Relaxed structures: Fm-3m Pt(100) on Pnma SrNbO3(010)

4 cells of Pt(100) on 1 of SrNbO3(010), with [01-1] along [100]; the film is strained by +2.1% and +2.0% in the plane and −3.5% along its normal. The learned potential PET-MAD placed the film on the substrate, for up to three pairs of terminations. DFT then relaxed up to 6 Å on each side of the interface, with the rest of the substrate held and the rest of the film rigid, and the same atoms of each slab alone.

The interface (Nb6O18Pt24Sr6), relaxed in r2SCAN+rVV10:
54
Lattice="5.6759 0 0 0 5.6838 0 0 0 35.84" pbc="T T F"
O 0.062 0.276 7.093
O 2.923 2.554 7.093
Sr 2.696 0.089 7.252
Sr 5.523 2.749 7.254
O 1.268 4.12 8.927
O 4.104 4.405 8.931
Nb 2.821 2.851 9.078
Nb 5.66 5.675 9.078
O 1.55 1.28 9.269
O 4.391 1.563 9.278
O 2.805 3.05 11.097
O 5.65 5.47 11.097
Sr 2.918 0.006 11.151
Sr 0.081 2.835 11.154
O 1.49 1.358 12.861
O 4.325 1.495 12.903
O 1.352 4.204 13.135
Nb 0.012 0.002 13.169
Nb 2.845 2.855 13.168
O 4.191 4.338 13.199
O 0.079 0.2 15.025
O 2.737 2.681 15.021
Sr 2.777 0.071 15.341
Sr 0.035 2.813 15.354
O 4.231 4.295 16.659
O 4.244 1.444 16.831
O 1.407 4.282 16.767
O 1.418 1.426 17.091
Nb 2.88 2.924 17.413
Nb 5.602 5.642 17.407
Pt 1.681 1.105 19.341
Pt 4.467 4.003 19.433
Pt 4.491 1.148 19.471
Pt 1.633 3.983 19.465
Pt 0.182 2.614 21.386
Pt 3.006 2.602 21.394
Pt 0.193 5.47 21.397
Pt 2.994 5.48 21.396
Pt 1.574 1.224 23.325
Pt 4.412 1.228 23.309
Pt 1.568 4.063 23.307
Pt 4.406 4.071 23.287
Pt 0.151 2.648 25.185
Pt 2.989 2.648 25.185
Pt 0.151 5.49 25.185
Pt 2.989 5.49 25.185
Pt 1.572 1.226 27.079
Pt 4.41 1.226 27.079
Pt 1.572 4.068 27.079
Pt 4.41 4.068 27.079
Pt 0.155 2.649 28.926
Pt 2.993 2.649 28.926
Pt 0.155 5.491 28.926
Pt 2.993 5.491 28.926

The strained slab of Fm-3m Pt(100) alone (Pt24), relaxed in r2SCAN+rVV10:
24
Lattice="5.6759 0 0 0 5.6838 0 0 0 22.4" pbc="T T F"
Pt 1.443 1.352 6.521
Pt 4.281 1.352 6.521
Pt 1.444 4.194 6.521
Pt 4.281 4.194 6.521
Pt 0.024 2.773 8.376
Pt 2.862 2.773 8.377
Pt 0.024 5.615 8.377
Pt 2.862 5.615 8.377
Pt 1.442 1.351 10.258
Pt 4.28 1.351 10.258
Pt 1.442 4.193 10.258
Pt 4.28 4.193 10.258
Pt 0.023 2.772 12.146
Pt 2.861 2.772 12.146
Pt 0.023 5.614 12.146
Pt 2.861 5.614 12.146
Pt 1.444 1.351 14.04
Pt 4.282 1.351 14.04
Pt 1.444 4.192 14.04
Pt 4.282 4.192 14.04
Pt 0.026 2.773 15.887
Pt 2.864 2.773 15.887
Pt 0.026 5.615 15.887
Pt 2.864 5.615 15.887

The interface (Nb6O18Pt24Sr6), relaxed in r2SCAN+rVV10:
54
Lattice="5.6759 0 0 0 5.6838 0 0 0 35.84" pbc="T T F"
O 1.391 1.431 6.74
O 4.231 1.425 6.743
Nb 5.648 0.024 6.814
Nb 2.81 2.834 6.814
O 1.398 4.272 6.848
O 4.234 4.267 6.846
Sr 5.636 2.855 8.634
Sr 2.797 5.68 8.635
O 5.674 0.112 8.753
O 2.835 2.727 8.751
O 1.26 4.108 10.659
O 4.098 4.42 10.656
Nb 2.837 2.849 10.759
Nb 5.674 5.68 10.76
O 1.567 1.271 10.876
O 4.404 1.574 10.877
O 2.801 3.065 12.73
O 0.015 5.466 12.73
Sr 0.031 2.867 12.838
Sr 2.855 5.664 12.836
O 4.261 1.423 14.42
O 1.423 1.426 14.496
Nb 2.856 2.826 14.85
O 4.274 4.256 14.811
Nb 0.005 0.022 14.85
O 1.435 4.275 14.898
O 5.579 0.322 16.65
O 2.933 2.527 16.651
Sr 2.869 0.043 17.26
Sr 5.64 2.811 17.259
Pt 1.413 4.273 19.727
Pt 4.251 4.273 19.738
Pt 1.413 1.431 19.765
Pt 4.251 1.432 19.784
Pt 5.672 0.004 21.64
Pt 2.829 2.86 21.64
Pt 2.829 0.004 21.658
Pt 5.672 2.86 21.658
Pt 1.412 1.432 23.547
Pt 4.25 1.432 23.545
Pt 1.412 4.274 23.547
Pt 4.25 4.274 23.546
Pt 2.831 0.011 25.42
Pt 5.669 0.011 25.42
Pt 2.831 2.853 25.42
Pt 5.669 2.853 25.42
Pt 1.414 1.432 27.314
Pt 4.252 1.432 27.314
Pt 1.414 4.274 27.314
Pt 4.252 4.274 27.314
Pt 2.834 0.013 29.161
Pt 5.672 0.013 29.161
Pt 2.834 2.855 29.161
Pt 5.672 2.855 29.161
